Relaxed structures from a DFT study of In on Al's site near the interface of amorphous Al2O3 on amorphous InGaZn4O7

They can include metastable forms and reference structures, such as a clean host or a free molecule. Learned potentials proposed many of the starting structures, and made any amorphous part.

A periodic cell (Al51Ga11In12O155Zn44), relaxed in HSE06:
273
Lattice="11 0 0 0 11 0 0 0 25.5228" pbc="T T T"
Al 3.621 1.345 0.024
Zn 3.561 4.382 0.037
Zn 0.551 1.331 0.173
O 5.506 3.869 0.167
O 8.564 7.765 0.17
Al 10.688 4.579 0.325
Zn 2.239 6.979 0.365
Zn 10.518 7.904 0.422
Zn 5.09 8.64 0.374
Ga 6.646 0.5 0.498
O 7.007 9.733 0.568
In 7.579 5.83 0.666
O 3.202 8.844 0.768
Zn 8.621 2.292 1.414
O 2.995 5.608 1.414
O 6.014 7.205 1.419
O 3.954 1.853 1.684
O 10.433 1.544 1.815
O 6.874 1.357 2.104
O 7.765 3.976 2.05
O 10.865 4.468 2.107
O 0.873 7.595 2.078
In 7.747 8.453 2.104
In 5.716 3.185 2.256
Zn 4.463 6.514 2.364
O 8.656 6.583 2.542
Zn 1.359 5.692 2.552
Zn 2.365 8.901 2.605
Zn 10.724 10.886 2.788
O 9.536 9.351 2.937
Ga 3.057 0.951 3.04
O 1.681 10.681 3.022
Zn 0.332 2.78 3.142
O 4.863 4.862 3.29
Zn 10.483 7.681 3.51
In 8.932 4.812 3.622
O 3.8 7.91 3.598
O 6.96 9.581 3.629
O 4.405 0.004 3.83
O 2.174 2.438 3.779
Zn 6.312 0.634 3.851
O 5.543 2.528 4.352
O 1.953 5.458 4.423
Zn 5.287 8.934 4.427
In 3.426 3.85 4.619
Ga 8.642 9.999 4.586
O 10.199 3.381 4.67
O 10.27 0.148 4.77
Zn 5.751 5.702 4.812
O 0.918 8.368 4.829
O 9.95 6.293 4.996
Zn 2.605 7.309 5.042
Zn 1.002 10.31 5.213
O 7.572 4.997 5.262
O 7.676 0.414 5.357
O 6.339 7.352 5.535
Zn 4.27 0.462 5.719
In 0.377 4.821 5.704
O 8.913 8.61 5.769
Zn 9.411 1.539 5.921
Ga 8.111 6.841 5.881
O 4.635 4.627 6.059
O 2.418 0.22 6.186
In 6.441 3.206 6.171
O 5.103 9.736 6.186
O 1.805 3.578 6.628
In 10.739 7.932 6.554
O 3.248 7.739 6.802
Zn 6.641 10.788 6.916
O 5.38 1.446 7.016
Zn 1.512 1.654 6.997
O 8.184 2.457 7.145
Zn 5.331 8.126 7.216
O 0.543 6.158 7.375
O 0.719 9.495 7.416
Zn 2.763 9.582 7.446
O 10.694 1.472 7.566
O 8.694 6.86 7.701
Zn 4.667 5.108 7.933
O 6.231 4.035 8.178
Zn 2.327 6.768 8.16
O 6.776 9.607 8.441
Zn 9.689 2.855 8.539
Ga 1.942 3.824 8.484
O 5.565 6.745 8.522
Zn 4.232 1.198 8.569
Zn 0.029 10.838 8.608
Zn 6.992 2.376 8.8
Zn 7.272 5.623 8.823
O 2.534 2.116 8.86
Zn 10.183 5.72 8.881
O 3.829 10.314 8.912
O 3.086 5.12 9.054
In 8.35 8.464 9.133
O 0.336 4.006 9.324
O 8.746 4.464 9.354
O 9.47 10.141 9.641
O 2.271 7.813 9.719
O 5.685 1.414 9.921
O 8.556 2.053 10.1
Zn 5.682 10.221 10.053
O 10.34 7.183 10.15
O 1.15 10.964 10.23
O 7.502 7.076 10.412
Zn 5.512 7.257 10.388
In 2.827 9.605 10.674
Ga 8.512 0.353 10.773
Ga 1.006 7.282 10.899
In 2.143 1.68 10.954
Ga 8.402 3.704 11.114
Zn 3.475 5.083 11.132
O 4.737 8.829 11.197
Zn 0.317 4.353 11.296
Zn 10.735 9.932 11.302
Ga 5.384 2.466 11.39
O 3.68 3.165 11.402
O 6.593 3.878 11.409
O 7.117 10.415 11.371
O 3.486 0.305 11.794
O 1.641 5.732 11.766
Zn 8.936 6.956 11.751
O 9.566 4.973 11.852
O 4.901 6.134 11.943
O 1.152 8.775 11.961
O 9.728 0.354 12.142
O 0.666 2.624 12.077
O 9.365 8.682 12.576
Zn 6.411 5.294 12.816
Ga 10.197 1.874 13.019
O 8.537 2.705 12.959
Zn 4.771 7.9 12.957
Zn 7.733 9.624 13.028
O 5.625 1.66 13.15
Al 4.105 0.531 13.398
Zn 10.989 8.726 13.639
O 7.953 6.235 13.651
Zn 9.592 5.238 13.84
O 3.057 7.707 13.82
In 1.919 6.025 13.935
Ga 7.158 2.439 14.143
O 6.354 8.382 14.096
Zn 1.528 2.704 14.221
Zn 4.37 3.123 14.191
O 3.135 1.609 14.269
O 2.848 4.279 14.309
O 0.024 6.897 14.268
O 0.106 1.333 14.447
O 6.197 4.063 14.389
O 4.247 10.043 14.368
O 10.861 4.033 14.455
O 7.212 10.698 14.625
O 1.237 9.748 14.779
Al 2.841 9.016 14.941
Al 7.525 7.34 15
Al 5.793 9.81 15.267
Al 0.357 0.074 15.568
O 7.861 1.929 15.807
O 8.927 7.955 15.896
Al 8.118 0.213 16.013
Al 0.013 6.836 16.049
O 9.715 10.491 15.969
Al 5.855 4.802 16.086
O 1.431 5.704 16.123
O 4.239 5.706 16.053
Al 0.041 4.144 16.207
Al 2.983 4.361 16.223
O 6.707 6.418 16.237
O 1.606 3.164 16.322
O 4.633 3.253 16.251
O 5.367 0.206 16.583
O 9.926 5.6 16.6
O 3.078 8.387 16.555
O 6.246 8.902 16.714
O 7.362 4.21 16.999
Al 9.687 9.056 16.997
O 0.91 0.513 17.098
O 0.289 8.274 17.062
Al 4.892 1.792 17.207
O 9.991 3.144 17.231
Al 8.072 2.651 17.489
Al 3.52 6.455 17.52
Al 1.634 1.959 17.59
Al 8.513 5.386 17.608
O 7.75 10.916 17.737
Al 6.391 7.472 17.81
Al 1.884 8.663 17.829
O 3.314 1.512 17.989
O 3.086 4.721 18.005
Al 6.08 10.238 17.991
O 6.248 2.344 18.261
O 5.016 6.567 18.495
O 7.731 6.612 18.609
O 2.387 7.207 18.636
O 9.511 9.447 18.713
O 8.921 1.875 18.932
O 2.226 10.019 18.865
O 1.143 2.923 18.986
Al 10.254 3.13 19.076
O 5.991 8.824 19.106
Al 8.966 0.139 19.227
O 9.113 4.569 19.151
O 5.109 0.138 19.34
Al 3.346 0.312 19.281
Al 2.523 4.164 19.558
Al 5.776 3.1 19.755
O 3.979 3.101 20.144
O 6.448 4.699 20.108
O 1.123 5.298 20.076
Al 5.188 5.927 20.129
Al 10.009 8.503 20.091
Al 8.151 5.643 20.193
O 0.731 8.408 20.181
O 10.693 0.255 20.292
Al 2.01 6.962 20.348
Al 1.186 10.142 20.447
O 9.326 7 20.487
Al 5.053 8.636 20.589
O 7.791 10.859 20.562
O 3.562 5.57 20.659
O 2.466 0.4 20.813
Al 6.128 0.342 20.868
O 10.513 3.045 20.936
O 3.325 8.322 20.987
O 5.942 2.064 21.177
O 5.86 7.155 21.221
Al 0.544 4.377 21.429
Al 10.75 1.449 21.664
O 9.518 9.191 21.662
O 5.317 9.987 21.665
Al 4.304 2.614 21.869
O 2.162 3.779 22.033
O 8.354 5.566 22.052
O 1.831 6.64 22.147
Al 9.025 7.306 22.21
Al 8.43 10.509 22.234
O 0.961 10.065 22.385
O 9.248 1.149 22.538
Al 3.272 5.329 22.519
Al 2.356 0.317 22.597
O 3.973 1.14 22.785
O 4.71 4.075 22.834
Al 2.981 8.061 22.753
O 1.075 1.621 22.922
O 6.854 0.318 23.001
O 10.767 4.826 22.967
O 7.632 7.937 23.028
Al 5.974 7.216 23.107
O 4.21 6.816 23.175
O 10.437 7.498 23.285
O 7.55 3.385 23.407
Al 8.945 4.592 23.352
Al 10.623 9.31 23.383
Al 5.077 10.557 23.388
O 3.27 9.837 23.484
Al 7.901 1.667 23.551
Al 0.816 6.357 23.658
Al 1.642 3.264 23.76
O 8.975 9.956 23.901
Al 6.039 4.217 24.016
O 2.268 5.084 24.087
O 5.752 8.866 24.093
O 6.531 5.877 24.234
O 1.937 7.867 24.22
Al 7.706 8.9 24.555
O 3.009 2.733 24.753
Al 2.122 9.569 24.995
O 5.052 0.408 25.08
O 0.385 3.158 25.081
O 9.072 4.742 25.129
O 0.302 9.537 25.092
O 8.015 1.477 25.271
O 0.343 6.147 25.421
O 2.175 0.321 25.469

A periodic cell (Al51Ga11In12O155Zn44, charge -1, net moment 1 μB), relaxed in HSE06:
273
Lattice="11 0 0 0 11 0 0 0 25.5228" pbc="T T T"
Al 3.615 1.342 0.006
Zn 3.556 4.384 0.037
Zn 0.548 1.337 0.175
O 5.5 3.871 0.152
O 8.553 7.752 0.16
Al 10.676 4.577 0.322
Zn 2.209 6.988 0.389
Zn 10.502 7.894 0.437
Zn 5.08 8.629 0.376
Ga 6.635 0.488 0.499
O 6.999 9.72 0.567
In 7.562 5.812 0.67
O 3.192 8.851 0.762
Zn 8.61 2.281 1.416
O 2.987 5.606 1.409
O 6 7.198 1.409
O 3.948 1.841 1.665
O 10.423 1.529 1.797
O 7.747 3.965 2.035
O 6.865 1.349 2.097
O 10.858 4.457 2.1
O 0.875 7.584 2.069
In 7.741 8.438 2.11
In 5.702 3.178 2.263
Zn 4.458 6.503 2.371
O 8.635 6.56 2.521
Zn 1.357 5.667 2.565
Zn 2.366 8.896 2.614
Zn 10.721 10.877 2.782
O 9.54 9.332 2.938
Ga 3.059 0.949 3.037
O 1.683 10.678 2.999
Zn 0.323 2.765 3.142
O 4.853 4.852 3.296
Zn 10.5 7.675 3.517
In 8.922 4.796 3.615
O 3.802 7.909 3.596
O 6.971 9.579 3.633
O 2.169 2.431 3.769
O 4.413 10.994 3.814
Zn 6.328 0.632 3.851
O 5.544 2.512 4.357
O 1.944 5.458 4.434
Zn 5.282 8.95 4.421
Ga 8.655 9.996 4.596
O 10.181 3.355 4.67
In 3.412 3.843 4.651
O 10.283 0.143 4.763
Zn 5.757 5.704 4.805
O 0.937 8.38 4.821
O 9.938 6.31 4.986
Zn 2.611 7.294 5.045
Zn 1.024 10.325 5.196
O 7.572 4.99 5.261
O 7.692 0.423 5.35
O 6.354 7.359 5.522
Zn 4.294 0.494 5.699
In 0.36 4.811 5.719
O 8.919 8.631 5.813
Zn 9.432 1.571 5.894
Ga 8.128 6.843 5.875
O 4.657 4.631 6.065
O 2.441 0.232 6.168
In 6.457 3.214 6.17
O 5.107 9.749 6.187
O 1.839 3.579 6.627
In 10.768 7.953 6.553
O 3.268 7.739 6.8
Zn 6.656 10.799 6.907
O 5.399 1.455 7.021
Zn 1.523 1.658 6.985
O 8.199 2.456 7.151
Zn 5.334 8.114 7.187
O 0.555 6.173 7.386
O 0.762 9.501 7.431
Zn 2.804 9.6 7.417
O 10.712 1.47 7.568
O 8.682 6.836 7.707
Zn 4.686 5.112 7.933
O 6.246 4.033 8.197
Zn 2.338 6.78 8.161
Zn 9.707 2.861 8.53
Ga 1.963 3.827 8.484
O 5.581 6.754 8.516
O 6.796 9.649 8.451
Zn 4.247 1.203 8.563
Zn 0.046 10.837 8.613
Zn 7.013 2.363 8.793
Zn 7.295 5.619 8.809
O 2.553 2.12 8.875
Zn 10.207 5.718 8.874
O 3.841 10.323 8.91
O 3.107 5.124 9.064
In 8.355 8.47 9.088
O 0.37 4.001 9.353
O 8.771 4.465 9.37
O 2.317 7.794 9.746
O 9.496 10.121 9.663
O 5.699 1.42 9.927
O 8.584 2.048 10.108
Zn 5.711 10.242 10.057
O 10.375 7.163 10.169
O 1.158 10.959 10.251
O 7.519 7.097 10.405
Zn 5.528 7.264 10.376
In 2.845 9.61 10.663
Ga 8.542 0.348 10.776
In 2.151 1.687 10.949
Ga 1.039 7.267 10.911
Ga 8.423 3.703 11.118
Zn 3.503 5.095 11.108
O 4.766 8.847 11.18
Zn 0.347 4.357 11.312
Zn 10.757 9.905 11.32
Ga 5.401 2.484 11.383
O 3.696 3.178 11.433
O 6.613 3.891 11.413
O 7.14 10.433 11.396
Zn 8.957 6.961 11.716
O 3.494 0.312 11.788
O 1.679 5.732 11.805
O 9.591 4.97 11.868
O 4.916 6.149 11.956
O 1.169 8.752 11.987
O 0.686 2.621 12.118
O 9.752 0.33 12.163
O 9.395 8.647 12.626
Zn 6.436 5.304 12.817
O 8.528 2.673 12.947
Zn 4.832 7.946 12.932
Ga 10.191 1.864 13.026
Zn 7.776 9.632 13.034
O 5.622 1.676 13.151
Al 4.112 0.564 13.385
O 7.969 6.25 13.651
Zn 0.019 8.663 13.676
Zn 9.659 5.342 13.831
O 3.131 7.8 13.817
In 2.074 6.1 13.941
Ga 7.158 2.431 14.143
O 6.376 8.4 14.101
Zn 1.519 2.723 14.168
Zn 4.369 3.141 14.171
O 3.113 1.622 14.254
O 2.818 4.272 14.323
O 6.214 4.061 14.386
O 0.117 6.836 14.36
O 4.284 10.098 14.361
O 0.062 1.379 14.506
O 10.782 4.002 14.464
O 7.239 10.704 14.629
O 1.242 9.772 14.768
Al 2.873 9.099 14.943
Al 7.538 7.348 14.999
Al 5.814 9.824 15.268
Al 0.351 0.076 15.57
O 7.818 1.921 15.82
O 8.926 7.902 15.934
Al 8.136 0.212 16.023
O 4.315 5.658 16.041
O 9.722 10.462 15.985
Al 5.9 4.794 16.078
Al 0.236 6.75 16.147
O 4.618 3.215 16.218
Al 10.844 3.886 16.182
Al 3.002 4.357 16.22
O 1.835 5.991 16.182
O 6.731 6.413 16.225
O 1.527 3.241 16.352
O 5.361 0.197 16.596
O 3.134 8.532 16.566
O 10.127 5.505 16.705
O 6.293 8.914 16.71
O 7.41 4.211 16.999
Al 9.713 9.007 16.994
O 0.921 0.544 17.084
O 0.327 8.265 17.081
Al 4.87 1.78 17.195
O 9.872 2.975 17.267
Al 3.443 6.431 17.437
Al 7.992 2.602 17.54
Al 1.628 1.989 17.601
Al 8.575 5.388 17.605
Al 6.381 7.458 17.784
Al 1.928 8.704 17.83
O 7.744 10.969 17.753
O 3.3 1.529 17.998
O 3.108 4.677 18.011
Al 6.081 10.238 17.996
O 6.209 2.363 18.253
O 4.981 6.572 18.445
O 7.737 6.6 18.586
O 2.401 7.232 18.627
O 9.503 9.448 18.702
O 2.214 10.052 18.885
O 1.096 2.923 18.997
O 8.825 1.891 19.059
Al 10.203 3.092 19.128
O 5.979 8.818 19.093
Al 8.946 0.138 19.249
O 9.137 4.577 19.155
O 5.105 0.145 19.35
Al 3.342 0.338 19.303
Al 2.519 4.171 19.569
Al 5.75 3.101 19.762
O 6.431 4.701 20.082
O 1.118 5.309 20.068
Al 5.169 5.935 20.076
Al 10.006 8.512 20.087
O 3.958 3.079 20.156
Al 8.14 5.647 20.18
O 0.728 8.418 20.188
O 10.682 0.264 20.29
Al 2.01 6.973 20.335
O 9.312 7.011 20.473
Al 1.179 10.153 20.46
O 3.557 5.562 20.643
Al 5.043 8.632 20.577
O 7.771 10.815 20.571
O 2.456 0.413 20.833
Al 6.123 0.336 20.891
O 10.498 3.046 20.967
O 3.318 8.319 20.98
O 5.935 2.063 21.18
O 5.85 7.146 21.192
Al 0.536 4.389 21.424
Al 10.741 1.444 21.68
O 9.523 9.193 21.662
O 5.3 9.974 21.664
Al 4.295 2.605 21.879
O 2.151 3.782 22.019
O 8.35 5.565 22.035
O 1.828 6.639 22.137
Al 9.021 7.305 22.2
Al 8.416 10.49 22.241
O 0.943 10.079 22.393
O 9.234 1.133 22.538
Al 3.268 5.326 22.507
Al 2.344 0.319 22.62
Al 2.978 8.053 22.749
O 3.969 1.133 22.796
O 4.703 4.072 22.825
O 1.067 1.63 22.925
O 6.838 0.313 22.984
O 10.76 4.838 22.958
O 7.622 7.945 23.004
Al 5.971 7.208 23.086
O 4.209 6.809 23.157
Al 8.937 4.593 23.343
O 10.432 7.495 23.273
O 7.543 3.382 23.391
Al 10.612 9.305 23.389
Al 5.065 10.538 23.39
Al 7.886 1.663 23.545
O 3.262 9.822 23.474
Al 0.814 6.356 23.656
Al 1.637 3.272 23.756
O 8.961 9.945 23.904
Al 6.033 4.216 24.007
O 2.263 5.082 24.074
O 5.745 8.853 24.089
O 6.535 5.874 24.209
O 1.936 7.856 24.216
Al 7.694 8.884 24.556
O 3.008 2.737 24.74
Al 2.112 9.559 24.989
O 5.043 0.391 25.073
O 0.381 3.163 25.072
O 9.063 4.737 25.116
O 0.294 9.52 25.091
O 7.995 1.471 25.261
O 2.165 0.325 25.41
O 0.331 6.144 25.412
